Relaxed surfaces of Cu2HgSiTe2Se2 (Fmm2)

Miller indices refer to the conventional cell with roughly a = 8.4 Å, b = 8.5 Å, c = 11.3 Å. A slab's termination, or an adsorbate's site, needn't be the most stable one. Unless it was free, the lattice is the bulk crystal's, which may come from another functional.

A (001) slab (6 Cu, 3 Hg, 6 Se, 3 Si and 6 Te atoms), relaxed in r2SCAN with the first 14 atoms held:
24
Lattice="5.9842 0 0 -0.0375 5.9841 0 0 0 31.1997" pbc="T T F"
Te 4.327 1.647 11.345
Te 1.62 4.337 11.345
Cu 2.992 0 12.777
Cu -0.019 2.992 12.777
Se 1.32 1.328 13.96
Se 4.627 4.656 13.96
Si 0 0 15.323
Hg 2.973 2.992 15.496
Te 4.63 1.345 16.991
Te 1.316 4.639 16.991
Cu 2.992 0 18.423
Cu -0.019 2.992 18.423
Se 1.653 1.664 19.607
Se 4.294 4.32 19.607
Se 1.77 1.621 8.261
Cu -0.019 2.992 8.254
Se 4.177 4.363 8.261
Si 2.973 2.992 9.669
Hg 0 0 9.768
Si 2.973 2.992 20.959
Hg 0 0 21.201
Te 4.106 1.491 22.678
Te 1.841 4.493 22.678
Cu -0.019 2.992 22.815

A (100) slab (6 Cu, 3 Hg, 6 Se, 3 Si and 6 Te atoms), relaxed in r2SCAN:
24
Lattice="7.0641 0 0 -1.9629 6.7859 0 0 0 26.9146" pbc="T T F"
Se -0.939 5.814 7.197
Cu 0.864 1.174 7.776
Te 2.599 5.776 8.935
Si 0.082 5.439 9.136
Te 0.224 2.875 9.347
Hg 4.89 1.535 9.782
Se -0.967 6.148 11.101
Cu 3.766 5.351 11.182
Cu 1.314 1.747 11.368
Se 3.479 2.849 11.627
Si 4.6 1.985 13.457
Te 0.02 2.488 13.457
Hg 0.238 5.266 13.457
Te 2.856 6.232 13.457
Se 3.479 2.849 15.288
Cu 1.314 1.747 15.547
Cu 3.766 5.351 15.732
Se -0.967 6.148 15.814
Hg 4.89 1.535 17.133
Te 0.224 2.875 17.567
Si 0.082 5.439 17.778
Te 2.599 5.776 17.98
Cu 0.864 1.174 19.139
Se -0.939 5.814 19.717

A (001) slab (6 Cu, 3 Hg, 6 Se, 3 Si and 6 Te atoms), relaxed in r2SCAN with the first 10 atoms held:
24
Lattice="5.9842 0 0 -0.0375 5.9841 0 0 0 31.027" pbc="T T F"
Si 0 0 12.604
Hg 2.973 2.992 12.777
Te 4.63 1.345 14.272
Te 1.316 4.639 14.272
Cu 2.992 0 15.704
Cu -0.019 2.992 15.704
Se 1.653 1.664 16.887
Se 4.294 4.32 16.887
Si 2.973 2.992 18.25
Hg 0 0 18.423
Hg 0 0 8.093
Te 4.127 1.845 8.535
Te 1.819 4.139 8.535
Cu 2.992 0 9.96
Cu -0.019 2.992 9.96
Se 1.325 1.334 11.261
Se 4.621 4.65 11.261
Te 4.334 1.64 19.918
Te 1.613 4.344 19.918
Cu 2.992 0 21.354
Cu -0.019 2.992 21.354
Se 1.375 1.384 22.502
Se 4.572 4.6 22.502
Si 0 0 23.659

A (111) slab (12 Cu, 6 Hg, 12 Se, 6 Si and 12 Te atoms), relaxed in r2SCAN with the first 22 atoms held:
48
Lattice="7.0482 0 0 -1.9992 10.8513 0 0 0 30.1229" pbc="T T F"
Te 3.369 3.246 11.663
Te -1.154 8.672 11.663
Hg 6.695 0.206 12.418
Hg 2.171 5.631 12.418
Se -0.463 5.033 13.168
Se 2.062 10.459 13.168
Cu 3.254 1.827 13.788
Cu -1.269 7.253 13.788
Te 0.845 1.476 14.573
Te 3.369 6.902 14.573
Si -0.491 3.591 14.981
Si 2.033 9.016 14.981
Se 4.344 3.164 15.516
Se -0.18 8.59 15.516
Cu 3.254 5.148 16.432
Cu -1.269 10.574 16.432
Te 0.845 4.462 16.95
Te 3.369 9.888 16.95
Hg 4.171 1.422 17.705
Hg -0.353 6.847 17.705
Se 1.536 0.824 18.456
Se 4.061 6.249 18.456
Se 2.023 3.932 7.947
Se 4.295 9.024 7.903
Hg -0.442 9.907 8.196
Cu 6.072 0.233 9.022
Te 5.666 5.573 8.957
Te 3.505 0.49 9.202
Cu 1.108 5.733 9.173
Si 1.998 2.577 9.65
Si 4.498 7.597 9.791
Se -0.176 1.995 10.308
Se 2.242 7.439 10.329
Cu 5.724 4.093 11.033
Cu 1.207 9.53 11.056
Cu 0.802 3.048 19.086
Cu 3.201 8.438 19.064
Te 5.391 2.723 19.832
Te 0.787 8.141 19.911
Si 3.935 4.766 20.243
Si -0.423 10.382 20.372
Se 4.267 10.021 20.667
Se 1.852 4.202 20.912
Cu 0.328 5.984 21.131
Cu 4.591 0.814 21.226
Hg 4.585 7.899 21.918
Te 5.243 5.409 22.4
Te 2.492 0.373 22.464

A (113) slab (8 Cu, 4 Hg, 8 Se, 4 Si and 8 Te atoms), relaxed in r2SCAN with the first 13 atoms held:
32
Lattice="5.9842 0 0 -2.9359 10.6045 0 0 0 26.6702" pbc="T T F"
Hg 0 1.443 11.025
Te 1.657 3.633 11.414
Cu 0.019 5.535 11.91
Se 1.358 7.573 12.025
Si 0.037 9.423 12.472
Te 4.327 0.846 13.167
Cu 2.992 3.002 13.503
Se 4.664 4.756 13.797
Hg 3.011 6.983 14.211
Te -1.316 9.173 14.6
Cu -0.019 0.469 15.096
Se 1.32 2.508 15.212
Si 0 4.358 15.658
Se 1.778 4.159 7.448
Te 1.965 8.756 7.743
Cu 0.099 2.852 8.213
Hg 0.506 6.576 8.324
Se 4.186 1.821 8.869
Cu 0.493 10.051 9.223
Si 3.059 3.817 9.296
Te 4.335 5.932 9.964
Cu 2.752 8.068 10.071
Se -1.342 9.744 10.648
Te 1.334 6.411 16.355
Cu -0.028 8.571 16.739
Se 1.668 10.342 16.992
Hg 2.718 2.344 17.561
Cu 3.488 6.16 17.568
Te 4.821 4.068 17.889
Si -2.509 9.982 18.23
Se -1.522 8.027 18.57
Te 1.383 1.117 19.625
